Relaxed point defects in SrCaAl4 (F-43m)

Each is one defect in a periodic cell, named by the atoms that it adds and removes. Nearby atoms may have rearranged, and its site needn't be the most stable one. Unless it was free, the lattice is the bulk crystal's, which may come from another functional.

One interstitial H atom (Al8Ca2HSr2), relaxed in r2SCAN with the lattice free:
13
Lattice="-4.0604 0.0586 -4.0881 -0.0011 -0.1168 8.1772 8.1203 8.0611 8.0594" pbc="T T T"
Al -0.994 3.044 1.049
Ca 2.049 2.042 2.04
Al -0.995 1.041 3.033
Al 3.05 4.989 3.136
Al 1.013 0.99 5.096
Al 5.091 5.06 5.099
Ca 2.092 6.072 6.071
Al 5.088 7.086 7.044
Al 1.012 2.978 7.162
Sr 4.077 4.037 8.19
H 3.911 6.025 10.17
Sr 4.076 7.991 12.127
Al 7.109 7.099 13.094
